Relaxed structures: I4/mmm RbAgO(100) on F-43m GaAs(110)

2 cells of RbAgO(100) on 5 of GaAs(110), with [001] along [001]; the film is strained by +0.2% and −1.7% in the plane and +0.5% along its normal. The learned potential PET-MAD placed the film on the substrate, for up to three pairs of terminations. DFT then relaxed up to 6 Å on each side of the interface, with the rest of the substrate held and the rest of the film rigid, and the same atoms of each slab alone.

The interface (32 Ag, 60 As, 60 Ga, 32 O and 32 Rb atoms), relaxed in r2SCAN+rVV10:
216
Lattice="0 5.6497 0 -19.9747 0 0 0 0 57.6" pbc="T T F"
As -15.988 1.229 6.667
As -11.993 1.229 6.667
As -7.998 1.229 6.667
As -4.003 1.229 6.667
As -0.008 1.229 6.667
Ga -17.985 2.421 7.336
Ga -13.99 2.421 7.336
Ga -9.995 2.421 7.336
Ga -6 2.421 7.336
Ga -2.005 2.421 7.336
Ga -15.981 0.015 8.821
Ga -11.986 0.015 8.821
Ga -7.991 0.015 8.821
Ga -3.996 0.015 8.821
Ga -0.001 0.015 8.821
As -17.98 4.246 8.921
As -13.985 4.246 8.921
As -9.99 4.246 8.921
As -5.995 4.246 8.921
As -2 4.246 8.921
As -15.981 1.387 10.886
As -11.986 1.387 10.886
As -7.991 1.387 10.886
As -3.996 1.387 10.886
As -0.001 1.387 10.886
Ga -17.977 2.811 10.918
Ga -13.982 2.811 10.918
Ga -9.987 2.811 10.918
Ga -5.992 2.811 10.918
Ga -1.998 2.811 10.918
Ga -15.98 0 12.9
Ga -11.985 0 12.9
Ga -7.99 0 12.9
Ga -3.995 0 12.9
Ga 0 0 12.9
As -17.977 4.237 12.9
As -13.982 4.237 12.9
As -9.987 4.237 12.9
As -5.992 4.237 12.9
As -1.997 4.237 12.9
As -15.98 1.412 14.897
As -11.985 1.412 14.897
As -7.99 1.412 14.897
As -3.995 1.412 14.897
As 0 1.412 14.897
Ga -17.977 2.825 14.897
Ga -13.982 2.825 14.897
Ga -9.987 2.825 14.897
Ga -5.992 2.825 14.897
Ga -1.997 2.825 14.897
Ga -15.98 0 16.895
Ga -11.985 0 16.895
Ga -7.99 0 16.895
Ga -3.995 0 16.895
Ga 0 0 16.895
As -17.977 4.237 16.895
As -13.982 4.237 16.895
As -9.987 4.237 16.895
As -5.992 4.237 16.895
As -1.997 4.237 16.895
As -15.98 1.412 18.892
As -11.985 1.412 18.892
As -7.99 1.412 18.892
As -3.995 1.412 18.892
As 0 1.412 18.892
Ga -17.977 2.825 18.892
Ga -13.982 2.825 18.892
Ga -9.987 2.825 18.892
Ga -5.992 2.825 18.892
Ga -1.997 2.825 18.892
Ga -15.98 0 20.89
Ga -11.985 0 20.89
Ga -7.99 0 20.89
Ga -3.995 0 20.89
Ga 0 0 20.89
As -17.977 4.237 20.89
As -13.982 4.237 20.89
As -9.987 4.237 20.89
As -5.992 4.237 20.89
As -1.997 4.237 20.89
As -15.98 1.412 22.887
As -11.985 1.412 22.887
As -7.99 1.412 22.887
As -3.995 1.412 22.887
As 0 1.412 22.887
Ga -17.977 2.825 22.887
Ga -13.982 2.825 22.887
Ga -9.987 2.825 22.887
Ga -5.992 2.825 22.887
Ga -1.997 2.825 22.887
Ga -11.983 0.008 24.895
As -17.974 4.237 24.878
As -13.964 4.209 24.928
As -10.001 4.212 24.925
As -5.989 4.241 24.878
As -1.996 4.207 24.91
Ga -15.949 5.632 24.859
Ga -8.014 5.634 24.857
Ga -3.979 5.629 24.853
Ga -0.013 5.624 24.851
As -15.967 1.401 26.831
As -7.992 1.416 26.817
As -3.974 1.43 26.844
As -0.018 1.413 26.848
Ga -17.967 2.778 26.844
As -11.981 1.432 26.927
Ga -5.999 2.802 26.859
Ga -13.999 2.853 27.013
Ga -9.963 2.857 27.009
Ga -1.992 2.851 26.972
Ga -11.984 5.267 28.544
Ga -3.975 5.314 28.464
Ga -0.002 5.302 28.481
Ga -16.104 5.527 28.709
Ga -7.858 5.566 28.705
As -18.037 4.004 28.936
As -5.918 4.042 28.945
As -14.045 4.129 29.146
As -1.995 4.113 29.142
As -9.903 4.156 29.125
O -16.509 0.931 30.197
O -7.505 1.029 30.159
Ag -18.374 0.398 31.124
Ag -5.705 0.59 31.178
Ag -15.111 0.219 31.539
Ag -9.032 0.684 31.494
Rb -16.736 3.094 31.734
Rb -7.379 3.363 31.688
Rb -0.367 3.137 32.38
Rb -3.766 3.266 32.379
O -19.844 0.28 32.572
O -4.244 0.406 32.611
Rb -13.593 2.739 32.731
Rb -10.569 3.511 32.669
O -10.258 0.595 33.092
O -13.93 5.436 33.127
Ag -18.46 0.275 34.062
Ag -5.658 0.399 34.078
Ag -15.532 0.044 34.341
Rb -2.059 0.34 34.321
Ag -8.625 0.496 34.304
O -12.062 3.12 34.85
O -2.075 3.157 34.792
Rb -12.075 0.296 34.977
O -17.116 0.266 35.605
O -7.039 0.375 35.586
Rb -17.087 3.072 35.897
Rb -7.05 3.203 35.883
Ag -10.604 3.119 36.254
Ag -0.617 3.119 36.254
Ag -13.523 3.159 36.256
Ag -3.536 3.159 36.256
Rb -18.904 0.289 37.707
Rb -15.216 0.341 37.705
Rb -8.917 0.289 37.707
Rb -5.229 0.341 37.705
O -19.146 3.101 37.705
O -9.159 3.101 37.705
O -14.969 3.181 37.706
O -4.982 3.181 37.706
Ag -10.606 3.118 39.155
Ag -0.619 3.118 39.155
Ag -13.529 3.168 39.16
Ag -3.541 3.168 39.16
Rb -17.061 3.138 39.575
Rb -7.073 3.138 39.575
O -17.057 0.312 39.828
O -7.07 0.312 39.828
O -12.066 3.142 40.59
O -2.079 3.142 40.59
Rb -12.065 0.315 40.845
Rb -2.078 0.315 40.845
Ag -18.517 0.334 41.263
Ag -15.598 0.294 41.262
Ag -8.53 0.334 41.263
Ag -5.61 0.294 41.262
O -14.152 0.276 42.713
O -4.165 0.276 42.713
O -19.963 0.356 42.714
O -9.976 0.356 42.714
Rb -13.91 3.114 42.715
Rb -3.923 3.114 42.715
Rb -10.223 3.166 42.713
Rb -0.235 3.166 42.713
Ag -18.522 0.343 44.168
Ag -15.6 0.293 44.163
Ag -8.535 0.343 44.168
Ag -5.613 0.293 44.163
Rb -12.067 0.314 44.583
Rb -2.08 0.314 44.583
O -12.063 3.14 44.761
O -2.076 3.14 44.761
O -17.061 0.316 45.614
O -7.073 0.316 45.614
Rb -17.053 3.139 45.926
Rb -7.066 3.139 45.926
Ag -10.607 3.126 46.195
Ag -0.619 3.126 46.195
Ag -13.516 3.156 46.2
Ag -3.529 3.156 46.2
O -19.169 3.114 47.649
O -9.181 3.114 47.649
Rb -18.905 0.293 47.689
Rb -15.225 0.335 47.698
Rb -8.917 0.293 47.689
Rb -5.238 0.335 47.698
O -14.938 3.159 47.659
O -4.95 3.159 47.659
Ag -10.594 3.136 49.121
Ag -0.606 3.136 49.121
Ag -13.524 3.161 49.125
Ag -3.536 3.161 49.125
O -12.057 3.157 50.537
O -2.07 3.157 50.537
Rb -12.069 0.326 50.924
Rb -2.082 0.326 50.924

The strained slab of I4/mmm RbAgO(100) alone (32 Ag, 32 O and 32 Rb atoms), relaxed in r2SCAN+rVV10:
96
Lattice="0 5.6497 0 -19.9747 0 0 0 0 34.56" pbc="T T F"
Rb -7.059 3.142 6.517
Rb -17.043 3.153 6.52
O -17.043 0.329 6.921
O -7.058 0.317 6.92
Ag -18.487 0.334 8.358
Ag -15.602 0.314 8.361
Ag -8.501 0.325 8.358
Ag -5.617 0.302 8.359
O -19.912 0.337 9.813
O -14.181 0.299 9.819
O -9.925 0.331 9.814
O -4.195 0.288 9.818
Rb -13.92 3.128 9.839
Rb -3.937 3.118 9.841
Rb -10.191 3.153 9.835
Rb -0.206 3.159 9.833
Ag -18.493 0.33 11.276
Ag -15.604 0.307 11.279
Ag -8.505 0.326 11.276
Ag -5.617 0.301 11.278
Rb -12.052 0.315 11.554
Rb -2.065 0.314 11.552
O -12.054 3.139 11.88
O -2.067 3.138 11.88
O -17.05 0.318 12.725
O -7.062 0.316 12.725
Rb -17.048 3.143 12.936
Rb -7.061 3.141 12.938
Ag -10.594 3.12 13.327
Ag -0.607 3.12 13.327
Ag -13.514 3.16 13.328
Ag -3.526 3.16 13.328
Rb -18.894 0.29 14.78
Rb -15.206 0.342 14.777
Rb -8.907 0.29 14.78
Rb -5.219 0.342 14.777
O -19.136 3.102 14.777
O -9.149 3.102 14.777
O -14.959 3.182 14.779
O -4.972 3.182 14.779
Ag -10.596 3.119 16.228
Ag -0.609 3.119 16.228
Ag -13.519 3.169 16.233
Ag -3.531 3.169 16.233
Rb -17.051 3.139 16.648
Rb -7.063 3.139 16.648
O -17.047 0.313 16.901
O -7.06 0.313 16.901
O -12.056 3.143 17.663
O -2.069 3.143 17.663
Rb -12.055 0.316 17.917
Rb -2.068 0.316 17.917
Ag -18.507 0.335 18.336
Ag -15.588 0.295 18.335
Ag -8.52 0.335 18.336
Ag -5.6 0.295 18.335
O -14.142 0.277 19.785
O -4.155 0.277 19.785
O -19.953 0.357 19.787
O -9.966 0.357 19.787
Rb -13.901 3.115 19.787
Rb -3.913 3.115 19.787
Rb -10.213 3.167 19.785
Rb -0.226 3.167 19.785
Ag -18.512 0.344 21.24
Ag -15.59 0.294 21.235
Ag -8.525 0.344 21.24
Ag -5.603 0.294 21.235
Rb -12.057 0.314 21.656
Rb -2.07 0.314 21.656
O -12.053 3.141 21.833
O -2.066 3.141 21.833
O -17.051 0.317 22.687
O -7.063 0.317 22.687
Rb -17.043 3.14 22.999
Rb -7.056 3.14 22.999
Ag -10.597 3.127 23.267
Ag -0.61 3.127 23.267
Ag -13.506 3.157 23.273
Ag -3.519 3.157 23.273
O -19.159 3.115 24.722
O -9.171 3.115 24.722
O -14.928 3.16 24.731
O -4.94 3.16 24.731
Rb -18.895 0.294 24.761
Rb -15.215 0.335 24.771
Rb -8.907 0.294 24.761
Rb -5.228 0.335 24.771
Ag -10.584 3.137 26.193
Ag -0.597 3.137 26.193
Ag -13.514 3.162 26.198
Ag -3.526 3.162 26.198
O -12.047 3.158 27.61
O -2.06 3.158 27.61
Rb -12.059 0.327 27.997
Rb -2.072 0.327 27.997
